Relaxed point defects in HfW7 (C2/m)

Each is one defect in a periodic cell, named by the atoms that it adds and removes. Nearby atoms may have rearranged, and its site needn't be the most stable one. Unless it was free, the lattice is the bulk crystal's, which may come from another functional.

Mo in place of one Hf atom (Hf5MoW42), relaxed in r2SCAN:
48
Lattice="-8.3184 -4.5187 0.0139 -7.396 4.5187 -5.21 0.9224 -9.0374 -5.224" pbc="T T T"
Mo -14.787 -9.034 -10.418
W -12.955 -6.814 -9.106
W -7.393 -6.772 -9.139
W -10.178 -6.738 -9.114
W -8.311 -4.518 -7.854
W -11.091 -9.036 -7.848
W -8.315 -9.043 -7.78
W -13.863 -4.524 -7.848
W -11.086 -4.518 -7.786
W -5.558 -4.518 -7.835
W -9.223 -11.332 -6.522
W -12.002 -6.823 -6.518
W -6.452 -6.809 -6.531
W -9.218 -6.741 -6.527
W -3.678 -6.737 -6.527
W -14.786 -2.252 -6.487
W -9.221 -2.291 -6.527
W -12.002 -2.21 -6.516
W -6.452 -2.222 -6.533
W -7.391 -9.046 -5.208
Hf -4.621 -9.039 -5.218
W -1.805 -9.036 -5.22
Hf -12.94 -4.511 -5.207
W -10.165 -4.515 -5.208
Hf -7.391 -4.516 -5.208
W -4.617 -4.516 -5.208
Hf -1.842 -4.52 -5.21
W -12.977 0.004 -5.196
Hf -10.16 0.008 -5.198
W -7.391 0.014 -5.208
W -8.329 -6.809 -3.883
W -2.779 -6.821 -3.9
W 0.005 -6.78 -3.929
W -5.561 -6.741 -3.889
W -11.104 -2.295 -3.889
W -5.564 -2.291 -3.889
W -8.33 -2.223 -3.885
W -2.779 -2.209 -3.899
W -5.559 2.3 -3.895
W -9.224 -4.513 -2.582
W -6.471 -4.514 -2.562
W -3.696 -4.513 -2.63
W -0.919 -4.507 -2.568
W -6.467 0.011 -2.636
W -3.691 0.004 -2.569
W -7.389 -2.26 -1.278
W -4.603 -2.294 -1.302
W -1.827 -2.218 -1.311

Mo in place of one W atom (Hf6MoW41), relaxed in r2SCAN:
48
Lattice="-8.3184 -4.5187 0.0139 -7.396 4.5187 -5.21 0.9224 -9.0374 -5.224" pbc="T T T"
W -12.959 -6.821 -9.105
W -7.414 -6.817 -9.117
W -10.186 -6.738 -9.113
W -8.319 -4.517 -7.853
W -11.089 -9.038 -7.846
W -8.323 -9.038 -7.787
W -13.865 -4.518 -7.843
W -11.099 -4.518 -7.784
W -5.55 -4.521 -7.791
W -9.231 -11.34 -6.525
W -12.002 -6.818 -6.517
W -6.459 -6.818 -6.527
W -9.229 -6.735 -6.525
W -3.684 -6.739 -6.53
W -14.776 -2.298 -6.514
W -9.23 -2.299 -6.523
W -12.002 -2.22 -6.518
W -6.456 -2.221 -6.527
Hf -10.154 -9.038 -5.206
Mo -7.396 -9.037 -5.21
Hf -4.638 -9.037 -5.214
W -1.854 -9.037 -5.219
W -10.169 -4.519 -5.205
Hf -7.395 -4.519 -5.21
W -4.62 -4.519 -5.215
W -12.942 0 -5.201
Hf -10.169 0 -5.205
W -7.396 0 -5.21
Hf -4.623 0 -5.215
W -8.333 -6.818 -3.894
W -2.79 -6.817 -3.904
W -5.561 -6.735 -3.895
W -0.014 -6.738 -3.907
W -11.109 -2.299 -3.888
W -5.563 -2.299 -3.898
W -8.335 -2.22 -3.892
W -2.787 -2.221 -3.903
W -5.562 2.299 -3.897
W -9.241 -4.52 -2.629
W -6.473 -4.518 -2.567
W -3.694 -4.518 -2.639
W -0.928 -4.519 -2.574
W -6.468 0.001 -2.636
W -3.702 -0.001 -2.571
W -4.609 -2.298 -1.307
W -7.381 -2.219 -1.303
W -1.833 -2.22 -1.312
Hf -0.001 0 0
